Relaxed crystal structures

Y6In3O2 (I4/mmm), relaxed in r2SCAN+rVV10:
{"group": "I4/mmm", "cell": {"a": 4.667, "c": 24.571}, "sites": [["Y", "4e", 0, 0, 0.3042], ["Y", "8g", 0, 0.5, 0.0849], ["In", "2a", 0, 0, 0], ["In", "4e", 0, 0, 0.1754], ["O", "4e", 0, 0, 0.3994]]}

Ti2InO (P63/mmc), relaxed in r2SCAN+rVV10:
{"group": "P6_3/mmc", "cell": {"a": 3.015, "c": 14.329}, "sites": [["O", "2a", 0, 0, 0], ["Ti", "4f", "1/3", "2/3", 0.0853], ["In", "2d", "1/3", "2/3", 0.75]]}

InNb3O6 (P-62m), relaxed in r2SCAN+rVV10:
{"group": "P-62m", "cell": {"a": 5.117, "c": 6.804}, "sites": [["In", "1b", 0, 0, 0.5], ["Nb", "3f", 0.3529, 0, 0], ["O", "6i", 0.6812, 0, 0.1769]]}

InMo2O4 (P-1), relaxed in r2SCAN+rVV10:
{"group": "P-1", "cell": {"a": 5.723, "b": 4.935, "c": 7.094, "alpha": 86.24, "beta": 78.45, "gamma": 89.59}, "sites": [["Mo", "2i", 0.1293, 0.2055, 0.0094], ["Mo", "2i", 0.6158, 0.2065, 0.0173], ["O", "2i", 0.8301, 0.0719, 0.2009], ["O", "2i", 0.3223, 0.0544, 0.2081], ["O", "2i", 0.0961, 0.5761, 0.1418], ["O", "2i", 0.581, 0.5719, 0.1556], ["In", "2i", 0.2598, 0.6501, 0.4433]]}

InMo3O6 (P21/m), relaxed in r2SCAN+rVV10:
{"group": "P2_1/m", "cell": {"a": 4.943, "b": 8.608, "c": 7.408, "beta": 116.61}, "sites": [["Mo", "4f", 0.2153, 0.0831, 0.0094], ["Mo", "2e", 0.2157, 0.75, 0.0104], ["O", "2e", 0.235, 0.25, 0.2099], ["O", "4f", 0.2316, 0.5842, 0.2099], ["O", "4f", 0.6904, 0.0847, 0.154], ["O", "2e", 0.6905, 0.75, 0.1527], ["In", "2e", 0.8386, 0.25, 0.4892]]}

InV3O6 (C2/m), relaxed in r2SCAN+rVV10:
{"group": "C2/m", "cell": {"a": 4.885, "b": 8.969, "c": 6.583, "beta": 104.23}, "sites": [["V", "4g", 0, 0.1668, 0], ["V", "2b", 0, 0.5, 0], ["In", "2c", 0, 0, 0.5], ["O", "4i", 0.2183, 0, 0.1578], ["O", "8j", 0.2257, 0.334, 0.1584]]}

InMoO2 (P21/m), relaxed in r2SCAN+rVV10:
{"group": "P2_1/m", "cell": {"a": 4.953, "b": 2.881, "c": 7.815, "beta": 90.86}, "sites": [["Mo", "2e", 0.2075, 0.75, 0.0136], ["O", "2e", 0.0759, 0.25, 0.1834], ["O", "2e", 0.5883, 0.75, 0.1369], ["In", "2e", 0.7527, 0.25, 0.4079]]}

InNbO2 (P-6m2), relaxed in r2SCAN+rVV10:
{"group": "P-6m2", "cell": {"a": 2.957, "c": 7.093}, "sites": [["In", "1b", 0, 0, 0.5], ["Nb", "1c", "1/3", "2/3", 0], ["O", "2g", 0, 0, 0.1783]]}

InTaO2 (P63/mmc), relaxed in r2SCAN+rVV10:
{"group": "P6_3/mmc", "cell": {"a": 2.951, "c": 14.328}, "sites": [["In", "2a", 0, 0, 0], ["Ta", "2c", "1/3", "2/3", 0.25], ["O", "4e", 0, 0, 0.1621]]}

InMoO2 (P21/m), relaxed in r2SCAN+rVV10:
{"group": "P2_1/m", "cell": {"a": 5.019, "b": 2.938, "c": 7.467, "beta": 103.1}, "sites": [["Mo", "2e", 0.2054, 0.75, 0.0096], ["O", "2e", 0.1493, 0.25, 0.1914], ["O", "2e", 0.6322, 0.75, 0.144], ["In", "2e", 0.7363, 0.75, 0.4583]]}

In3Nb2O4 (R-3m), relaxed in r2SCAN+rVV10:
{"group": "R-3m", "cell": {"a": 2.99, "c": 51.913}, "sites": [["In", "3a", 0, 0, 0], ["In", "6c", 0, 0, 0.1362], ["Nb", "6c", 0, 0, 0.4019], ["O", "6c", 0, 0, 0.0445], ["O", "6c", 0, 0, 0.0927]]}

In3Nb2O4 (P-3m1), relaxed in r2SCAN+rVV10:
{"group": "P-3m1", "cell": {"a": 2.986, "c": 17.139}, "sites": [["In", "1a", 0, 0, 0], ["In", "2c", 0, 0, 0.4116], ["Nb", "2d", "1/3", "2/3", 0.208], ["O", "2c", 0, 0, 0.1351], ["O", "2c", 0, 0, 0.2817]]}

In3Nb4O8 (P-6m2), relaxed in r2SCAN+rVV10:
{"group": "P-6m2", "cell": {"a": 5.895, "c": 7.171}, "sites": [["In", "3k", 0.5001, 0.4999, 0.5], ["Nb", "1e", "2/3", "1/3", 0], ["Nb", "3j", 0.1637, 0.8363, 0], ["O", "2g", 0, 0, 0.1701], ["O", "6n", 0.4997, 0.5003, 0.1721]]}

In3W2O4 (P21/m), relaxed in r2SCAN+rVV10:
{"group": "P2_1/m", "cell": {"a": 5.019, "b": 2.918, "c": 19.042, "beta": 95.27}, "sites": [["In", "2e", 0.2556, 0.25, 0.0154], ["O", "2e", 0.297, 0.25, 0.1395], ["O", "2e", 0.795, 0.75, 0.1197], ["W", "2e", 0.9366, 0.25, 0.1909], ["W", "2e", 0.5306, 0.75, 0.1986], ["O", "2e", 0.1689, 0.75, 0.2496], ["O", "2e", 0.6703, 0.25, 0.2689], ["In", "2e", 0.2051, 0.75, 0.3738], ["In", "2e", 0.7308, 0.25, 0.4467]]}

In4Nb3O6 (P-6m2), relaxed in r2SCAN+rVV10:
{"group": "P-6m2", "cell": {"a": 2.978, "c": 24.237}, "sites": [["Nb", "1c", "1/3", "2/3", 0], ["O", "2g", 0, 0, 0.0517], ["In", "2g", 0, 0, 0.1465], ["O", "2g", 0, 0, 0.2418], ["Nb", "2i", "2/3", "1/3", 0.2935], ["O", "2g", 0, 0, 0.3458], ["In", "2g", 0, 0, 0.4376]]}

In4Nb3O6 (P21/m), relaxed in r2SCAN+rVV10:
{"group": "P2_1/m", "cell": {"a": 5.292, "b": 2.989, "c": 24.393, "beta": 89.24}, "sites": [["Nb", "2e", 0.2164, 0.75, 0.0001], ["O", "2e", 0.0998, 0.25, 0.0553], ["O", "2e", 0.5798, 0.75, 0.0419], ["In", "2e", 0.088, 0.25, 0.1512], ["In", "2e", 0.5867, 0.75, 0.1418], ["O", "2e", 0.0933, 0.25, 0.2505], ["O", "2e", 0.5744, 0.75, 0.2363], ["Nb", "2e", 0.8877, 0.75, 0.2929], ["Nb", "2e", 0.4576, 0.25, 0.2922], ["O", "2e", 0.7697, 0.25, 0.349], ["O", "2e", 0.2516, 0.75, 0.3356], ["In", "2e", 0.7559, 0.25, 0.4419], ["In", "2e", 0.2562, 0.75, 0.4303]]}
